Relaxed structures from a DFT study of atomic Mo adsorbed on Mo(321) precovered with 16.2 Si per nm²

They can include metastable forms and reference structures, such as a clean host or a free molecule. Learned potentials proposed many of the starting structures, and made any amorphous part.

A slab (Mo67Si18), relaxed in rev-vdW-DF2 with the first 30 atoms held:
85
Lattice="9.9571 0 0 -1.9914 11.1768 0 0 0 25" pbc="T T F"
Mo 0 0 6
Mo 7.966 1.863 6
Mo 5.974 3.726 6
Mo 3.983 5.588 6
Mo 1.991 7.451 6
Mo 0 9.314 6
Mo 2.987 0.532 6.841
Mo 0.996 2.395 6.841
Mo 8.961 4.258 6.841
Mo 6.97 6.121 6.841
Mo 4.978 7.983 6.841
Mo 2.987 9.846 6.841
Mo 5.974 1.065 7.683
Mo 3.983 2.927 7.683
Mo 1.991 4.79 7.683
Mo 0 6.653 7.683
Mo 7.966 8.516 7.683
Mo 5.974 10.379 7.683
Mo 8.961 1.597 8.525
Mo 6.97 3.46 8.525
Mo 4.978 5.322 8.525
Mo 2.987 7.185 8.525
Mo 0.996 9.048 8.525
Mo -0.996 10.911 8.525
Mo 3.983 0.266 9.366
Mo 1.991 2.129 9.366
Mo 0 3.992 9.366
Mo 7.966 5.854 9.366
Mo 5.974 7.717 9.366
Mo 3.983 9.58 9.366
Mo 6.956 0.799 10.176
Mo 4.978 2.659 10.179
Mo 2.994 4.527 10.199
Mo 1.018 6.379 10.214
Mo -0.991 8.237 10.172
Mo 6.966 10.106 10.161
Mo 0.04 1.332 11.023
Mo 2.038 8.776 11.043
Mo 7.986 3.191 11.061
Mo 6.021 5.043 11.07
Mo 4.035 6.91 11.073
Mo 0.037 10.639 11.051
Mo 3.001 1.833 11.937
Mo 0.998 3.707 11.883
Mo -0.975 5.559 11.909
Mo 7.012 7.408 11.915
Mo 5.001 9.287 11.898
Mo 2.979 11.16 11.935
Mo 7.964 0.523 12.596
Mo 4.001 4.248 12.647
Mo 0.038 7.948 12.623
Mo 7.943 9.834 12.569
Mo 5.948 2.383 12.691
Mo 2.039 6.121 12.761
Mo 8.975 2.887 13.547
Mo 5.094 6.586 13.625
Mo 3.077 8.498 13.609
Mo 0.995 10.305 13.594
Mo 1.006 1.068 13.658
Mo 7.056 4.739 13.705
Mo 2.062 3.607 14.325
Mo 0.035 5.299 14.445
Mo 8.087 7.306 14.415
Mo 6.022 9.046 14.419
Mo 4.035 10.996 14.411
Mo 3.858 1.584 14.593
Si -1.279 9.835 14.847
Si 8.756 0.429 14.915
Si 0.982 7.724 14.923
Si 4.802 4.026 14.985
Si 6.44 2.203 15.17
Si 3.5 6.873 15.605
Si 0.452 2.48 15.86
Si 2.096 10.405 15.941
Si 1.982 0.491 16.104
Si 8.217 3.285 16.14
Si 6.043 6.891 16.14
Si 1.962 5.221 16.343
Si 8.039 5.556 16.346
Si 4.073 9.107 16.256
Mo 0.009 9.135 16.645
Si 2.827 2.896 16.755
Si 7.441 8.786 16.771
Si 5.825 10.634 16.841
Si 0.097 6.579 16.981

A slab (Mo67Si18), relaxed in rev-vdW-DF2 with the first 30 atoms held:
85
Lattice="9.9571 0 0 -1.9914 11.1768 0 0 0 25" pbc="T T F"
Mo 0 0 6
Mo 7.966 1.863 6
Mo 5.974 3.726 6
Mo 3.983 5.588 6
Mo 1.991 7.451 6
Mo 0 9.314 6
Mo 2.987 0.532 6.841
Mo 0.996 2.395 6.841
Mo 8.961 4.258 6.841
Mo 6.97 6.121 6.841
Mo 4.978 7.983 6.841
Mo 2.987 9.846 6.841
Mo 5.974 1.065 7.683
Mo 3.983 2.927 7.683
Mo 1.991 4.79 7.683
Mo 0 6.653 7.683
Mo 7.966 8.516 7.683
Mo 5.974 10.379 7.683
Mo 8.961 1.597 8.525
Mo 6.97 3.46 8.525
Mo 4.978 5.322 8.525
Mo 2.987 7.185 8.525
Mo 0.996 9.048 8.525
Mo -0.996 10.911 8.525
Mo 3.983 0.266 9.366
Mo 1.991 2.129 9.366
Mo 0 3.992 9.366
Mo 7.966 5.854 9.366
Mo 5.974 7.717 9.366
Mo 3.983 9.58 9.366
Mo 6.975 0.794 10.204
Mo 4.991 2.65 10.188
Mo 2.99 4.509 10.172
Mo 0.989 6.378 10.168
Mo -1.005 8.251 10.169
Mo 6.974 10.12 10.23
Mo 6.041 5.03 11.044
Mo 4.007 6.903 11.021
Mo 2.032 8.774 11.047
Mo 0.014 10.654 11.038
Mo 0.026 1.345 11.073
Mo 8.008 3.178 11.081
Mo 3.018 1.836 11.903
Mo 1.013 3.712 11.908
Mo -0.962 5.542 11.93
Mo 6.996 7.436 11.878
Mo 4.974 9.271 11.919
Mo 3.02 11.141 11.897
Mo 4.013 4.223 12.643
Mo 1.992 6.085 12.62
Mo -0.016 7.97 12.57
Mo 7.966 0.514 12.698
Mo 5.981 2.371 12.694
Mo 7.975 9.845 12.74
Mo 5.011 6.562 13.461
Mo 1.015 10.373 13.492
Mo 1.031 1.082 13.612
Mo 9.034 2.946 13.736
Mo 7.063 4.771 13.665
Mo 2.946 8.433 13.709
Mo 2.162 3.541 14.381
Mo 7.984 7.224 14.361
Mo 5.97 8.929 14.428
Mo 3.981 10.857 14.425
Mo 4.014 1.566 14.467
Mo 0.161 5.474 14.529
Si 0.517 8.157 14.897
Si 8.923 0.203 14.955
Si 6.814 1.965 15.002
Si 4.971 4.038 14.959
Si 2.974 6.05 14.956
Si -0.512 10.636 15.548
Si 5.776 6.639 15.875
Si 2.027 10.076 15.904
Si 0.288 3.221 16.133
Si 4.13 8.712 16.191
Si 2.053 1.628 16.28
Si 7.828 5.474 16.259
Si 7.864 9.023 16.303
Mo 1.928 7.497 16.625
Si 7.961 3.136 16.66
Si 3.658 3.347 16.82
Si 1.773 4.987 16.836
Si -0.603 7.145 16.92
Si 5.857 10.404 16.86

A slab (Mo67Si18), relaxed in rev-vdW-DF2 with the first 30 atoms held:
85
Lattice="9.9571 0 0 -1.9914 11.1768 0 0 0 25" pbc="T T F"
Mo 0 0 6
Mo 7.966 1.863 6
Mo 5.974 3.726 6
Mo 3.983 5.588 6
Mo 1.991 7.451 6
Mo 0 9.314 6
Mo 2.987 0.532 6.841
Mo 0.996 2.395 6.841
Mo 8.961 4.258 6.841
Mo 6.97 6.121 6.841
Mo 4.978 7.983 6.841
Mo 2.987 9.846 6.841
Mo 5.974 1.065 7.683
Mo 3.983 2.927 7.683
Mo 1.991 4.79 7.683
Mo 0 6.653 7.683
Mo 7.966 8.516 7.683
Mo 5.974 10.379 7.683
Mo 8.961 1.597 8.525
Mo 6.97 3.46 8.525
Mo 4.978 5.322 8.525
Mo 2.987 7.185 8.525
Mo 0.996 9.048 8.525
Mo -0.996 10.911 8.525
Mo 3.983 0.266 9.366
Mo 1.991 2.129 9.366
Mo 0 3.992 9.366
Mo 7.966 5.854 9.366
Mo 5.974 7.717 9.366
Mo 3.983 9.58 9.366
Mo 6.976 0.806 10.182
Mo 4.98 2.658 10.171
Mo 2.984 4.521 10.183
Mo 1.002 6.385 10.244
Mo -0.993 8.241 10.208
Mo 6.973 10.111 10.188
Mo 3.995 6.922 11.028
Mo 0.033 10.623 11.041
Mo 0.058 1.312 11.057
Mo 8.008 3.185 11.05
Mo 6.031 5.048 11.053
Mo 2.015 8.777 11.057
Mo 3.012 1.828 11.911
Mo 1.015 3.715 11.927
Mo -0.976 5.556 11.934
Mo 6.998 7.433 11.87
Mo 4.995 9.307 11.865
Mo 3.013 11.17 11.886
Mo 3.963 4.256 12.616
Mo 7.978 0.516 12.656
Mo 5.983 2.397 12.67
Mo 0.006 7.969 12.73
Mo 7.95 9.817 12.718
Mo 2.015 6.086 12.774
Mo 8.979 2.879 13.532
Mo 4.999 6.633 13.453
Mo 1.012 1.007 13.582
Mo 3.041 8.519 13.578
Mo 1.054 10.376 13.582
Mo 7.026 4.745 13.654
Mo 4.025 1.612 14.432
Mo 7.977 7.226 14.372
Mo 5.96 9.012 14.416
Mo 4.049 11.028 14.379
Mo 2.075 3.393 14.457
Mo 0.022 5.28 14.537
Si 4.852 4.112 14.853
Si 8.873 0.253 14.983
Si 1.055 7.662 14.975
Si -0.891 9.662 15.027
Si 6.712 2.259 15.123
Si 3.598 7.035 15.609
Si 5.988 6.355 15.757
Si 0.435 2.039 15.955
Si 8.602 3.524 15.999
Si 1.893 10.667 15.959
Si 2.168 5.201 16.253
Si 3.89 9.298 16.313
Si 8.302 5.849 16.559
Si 7.648 8.602 16.603
Si 2.633 1.486 16.68
Mo 6.306 4.17 16.77
Si 5.961 10.337 16.913
Si 3.808 3.473 17.001
Si 0.523 6.662 17.078

A slab (Mo66Si18), relaxed in rev-vdW-DF2 with the first 30 atoms held:
84
Lattice="9.9571 0 0 -1.9914 11.1768 0 0 0 25" pbc="T T F"
Mo 0 0 6
Mo 7.966 1.863 6
Mo 5.974 3.726 6
Mo 3.983 5.588 6
Mo 1.991 7.451 6
Mo 0 9.314 6
Mo 2.987 0.532 6.841
Mo 0.996 2.395 6.841
Mo 8.961 4.258 6.841
Mo 6.97 6.121 6.841
Mo 4.978 7.983 6.841
Mo 2.987 9.846 6.841
Mo 5.974 1.065 7.683
Mo 3.983 2.927 7.683
Mo 1.991 4.79 7.683
Mo 0 6.653 7.683
Mo 7.966 8.516 7.683
Mo 5.974 10.379 7.683
Mo 8.961 1.597 8.525
Mo 6.97 3.46 8.525
Mo 4.978 5.322 8.525
Mo 2.987 7.185 8.525
Mo 0.996 9.048 8.525
Mo -0.996 10.911 8.525
Mo 3.983 0.266 9.366
Mo 1.991 2.129 9.366
Mo 0 3.992 9.366
Mo 7.966 5.854 9.366
Mo 5.974 7.717 9.366
Mo 3.983 9.58 9.366
Mo 6.978 0.788 10.188
Mo 4.983 2.658 10.182
Mo 2.983 4.52 10.188
Mo 0.989 6.384 10.183
Mo -0.999 8.251 10.187
Mo 6.982 10.117 10.225
Mo 6.019 5.045 11.04
Mo 4.004 6.909 11.035
Mo 2.03 8.769 11.048
Mo 0.048 1.338 11.07
Mo 8.005 3.182 11.055
Mo 0.033 10.643 11.063
Mo 3.027 1.828 11.906
Mo 1.016 3.704 11.9
Mo -0.98 5.554 11.9
Mo 6.991 7.431 11.873
Mo 4.997 9.275 11.895
Mo 3.031 11.145 11.887
Mo 5.992 2.392 12.636
Mo -0.012 7.967 12.649
Mo 8.003 0.525 12.68
Mo 4.004 4.24 12.66
Mo 1.961 6.101 12.69
Mo 7.994 9.843 12.756
Mo 4.995 6.591 13.509
Mo 1.05 10.322 13.531
Mo 9.004 2.912 13.646
Mo 7.017 4.773 13.634
Mo 1.072 1.075 13.687
Mo 3.013 8.476 13.664
Mo 4.069 10.936 14.35
Mo 4.056 1.605 14.43
Mo 2.138 3.549 14.378
Mo 0.038 5.315 14.45
Mo 7.994 7.221 14.353
Mo 6.006 8.967 14.399
Si 8.961 0.194 14.954
Si 6.808 2.065 14.975
Si 4.982 4.019 14.982
Si 0.86 7.826 14.964
Si 2.967 6.161 15.063
Si -0.477 10.485 15.558
Si 2.095 10.544 15.919
Si 0.309 2.933 15.953
Si 5.701 6.798 15.966
Si 7.741 5.471 16.176
Si 4.033 8.951 16.228
Si 2.235 1.494 16.306
Si 7.857 8.944 16.343
Si 8.043 3.167 16.62
Si 1.685 5.069 16.718
Si 3.572 3.422 16.811
Si -0.456 7.024 16.803
Si 5.921 10.394 16.854
